Relaxed structures: P213 RuSi(110) on P213 OsSi(110)

1 cell of RuSi(110) on 1 of OsSi(110), with [001] along [001]; the film is strained by +0.9% and +0.9% in the plane and −0.7% along its normal. The learned potential PET-MAD placed the film on the substrate, for up to three pairs of terminations. DFT then relaxed up to 6 Å on each side of the interface, with the rest of the substrate held and the rest of the film rigid, and the same atoms of each slab alone.

The interface (28 Os, 28 Ru and 56 Si atoms), relaxed in r2SCAN+rVV10:
112
Lattice="4.7442 0 0 0 6.7093 0 0 0 60.48" pbc="T T F"
Si 2.862 3.384 7.348
Os 0.561 2.669 7.91
Si 1.909 0.673 7.975
Os 4.227 0.17 8.684
Os 1.896 5.117 8.723
Si 4.352 4.556 9.308
Os 2.951 2.534 9.586
Si 0.427 1.802 10.125
Si 2.807 6.692 10.59
Si 1.981 3.993 11.205
Os 0.571 5.882 11.188
Os 1.798 1.683 12.046
Os 4.165 3.368 12.034
Si 4.335 1.099 12.856
Os 2.966 5.872 12.856
Si 0.409 5.032 13.434
Si 2.781 3.355 13.955
Si 1.963 0.578 14.533
Os 0.594 2.515 14.533
Os 4.15 0 15.373
Os 1.778 5.032 15.371
Os 2.966 2.517 16.211
Si 4.335 4.454 16.211
Si 0.409 1.677 16.789
Si 2.781 0 17.31
Si 1.963 3.933 17.888
Os 0.594 5.869 17.888
Os 1.778 1.677 18.725
Os 4.15 3.355 18.728
Si 4.335 1.099 19.565
Os 2.966 5.872 19.565
Si 0.409 5.032 20.143
Si 2.781 3.355 20.664
Si 1.963 0.578 21.242
Os 0.594 2.515 21.242
Os 4.15 0 22.082
Os 1.778 5.032 22.08
Os 2.966 2.517 22.92
Si 4.335 4.454 22.92
Si 0.409 1.677 23.498
Si 2.781 0 24.019
Si 1.963 3.933 24.597
Os 0.594 5.869 24.597
Os 1.78 1.677 25.433
Os 4.151 3.354 25.436
Si 4.338 1.097 26.273
Os 2.966 5.872 26.273
Si 0.409 5.03 26.856
Si 2.783 3.352 27.375
Os 0.596 2.509 27.95
Si 1.964 0.572 27.96
Os 1.784 5.027 28.791
Os 4.159 6.702 28.785
Os 2.966 2.506 29.62
Si 4.345 4.448 29.644
Si 0.42 1.67 30.217
Si 2.784 0 30.719
Si 1.972 3.938 31.304
Ru 0.599 5.885 31.289
Ru 1.813 1.673 32.138
Ru 4.187 3.344 32.086
Si 4.353 1.079 32.944
Ru 2.969 5.838 32.93
Si 0.422 5.02 33.522
Si 2.795 3.354 34.006
Si 1.98 0.584 34.587
Ru 0.598 2.537 34.59
Ru 1.82 5.03 35.439
Ru 4.192 6.7 35.378
Ru 2.969 2.486 36.228
Si 4.352 4.431 36.227
Si 0.427 1.671 36.812
Si 2.797 0.001 37.302
Si 1.984 3.949 37.885
Ru 0.596 5.892 37.884
Ru 1.817 1.68 38.737
Ru 4.192 3.346 38.679
Si 4.352 1.076 39.529
Ru 2.969 5.84 39.531
Si 0.427 5.026 40.114
Si 2.797 3.356 40.605
Si 1.984 0.594 41.188
Ru 0.596 2.537 41.186
Ru 1.817 5.034 42.039
Ru 4.192 6.7 41.982
Ru 2.969 2.486 42.833
Si 4.352 4.431 42.831
Si 0.427 1.671 43.417
Si 2.797 0.001 43.907
Si 1.984 3.949 44.49
Ru 0.596 5.892 44.489
Ru 1.817 1.68 45.341
Ru 4.192 3.346 45.284
Si 4.352 1.076 46.133
Ru 2.969 5.84 46.135
Si 0.427 5.026 46.719
Si 2.797 3.356 47.209
Si 1.984 0.594 47.792
Ru 0.596 2.537 47.791
Ru 1.825 5.025 48.626
Ru 4.201 6.707 48.557
Ru 2.952 2.487 49.434
Si 4.37 4.397 49.438
Si 0.463 1.717 50.028
Si 2.823 6.634 50.473
Ru 0.6 5.945 51.002
Si 2.007 3.886 51.284
Ru 4.318 3.344 51.804
Ru 1.901 1.569 51.929
Si 4.293 1.028 52.494
Ru 2.929 5.723 52.667
Si 0.524 5.11 53.19

The strained slab of P213 RuSi(110) alone (28 Ru and 28 Si atoms), relaxed in r2SCAN+rVV10:
56
Lattice="4.7442 0 0 0 6.7093 0 0 0 35.84" pbc="T T F"
Si 2.92 6.637 6.728
Si 1.938 3.967 7.346
Ru 0.589 5.954 7.27
Ru 4.265 3.424 8.012
Ru 1.946 1.689 8.129
Si 4.381 1.114 8.629
Ru 2.985 5.811 8.939
Si 0.469 5.075 9.44
Si 2.818 3.332 9.884
Si 2.01 0.615 10.5
Ru 0.591 2.516 10.493
Ru 4.205 6.693 11.323
Ru 1.824 5.013 11.377
Ru 2.972 2.472 12.141
Si 4.355 4.417 12.139
Si 0.43 1.658 12.725
Si 2.8 6.697 13.215
Si 1.987 3.936 13.798
Ru 0.599 5.878 13.797
Ru 1.82 1.666 14.649
Ru 4.195 3.332 14.592
Si 4.355 1.063 15.441
Ru 2.972 5.827 15.443
Si 0.43 5.012 16.027
Si 2.8 3.342 16.517
Si 1.987 0.581 17.1
Ru 0.599 2.524 17.099
Ru 4.195 6.687 17.894
Ru 1.82 5.021 17.952
Ru 2.972 2.472 18.745
Si 4.355 4.417 18.743
Si 0.43 1.658 19.329
Si 2.8 6.697 19.819
Si 1.987 3.936 20.402
Ru 0.599 5.878 20.401
Ru 4.195 3.332 21.196
Ru 1.82 1.666 21.254
Si 4.355 1.063 22.046
Ru 2.972 5.827 22.047
Si 0.43 5.012 22.631
Si 2.8 3.342 23.122
Si 1.987 0.581 23.704
Ru 0.599 2.524 23.703
Ru 1.828 5.011 24.539
Ru 4.204 6.694 24.47
Ru 2.955 2.473 25.346
Si 4.373 4.383 25.351
Si 0.466 1.704 25.94
Si 2.826 6.621 26.386
Ru 0.603 5.931 26.915
Si 2.01 3.873 27.197
Ru 4.321 3.33 27.716
Ru 1.904 1.555 27.841
Si 4.296 1.014 28.407
Ru 2.932 5.71 28.579
Si 0.527 5.096 29.102
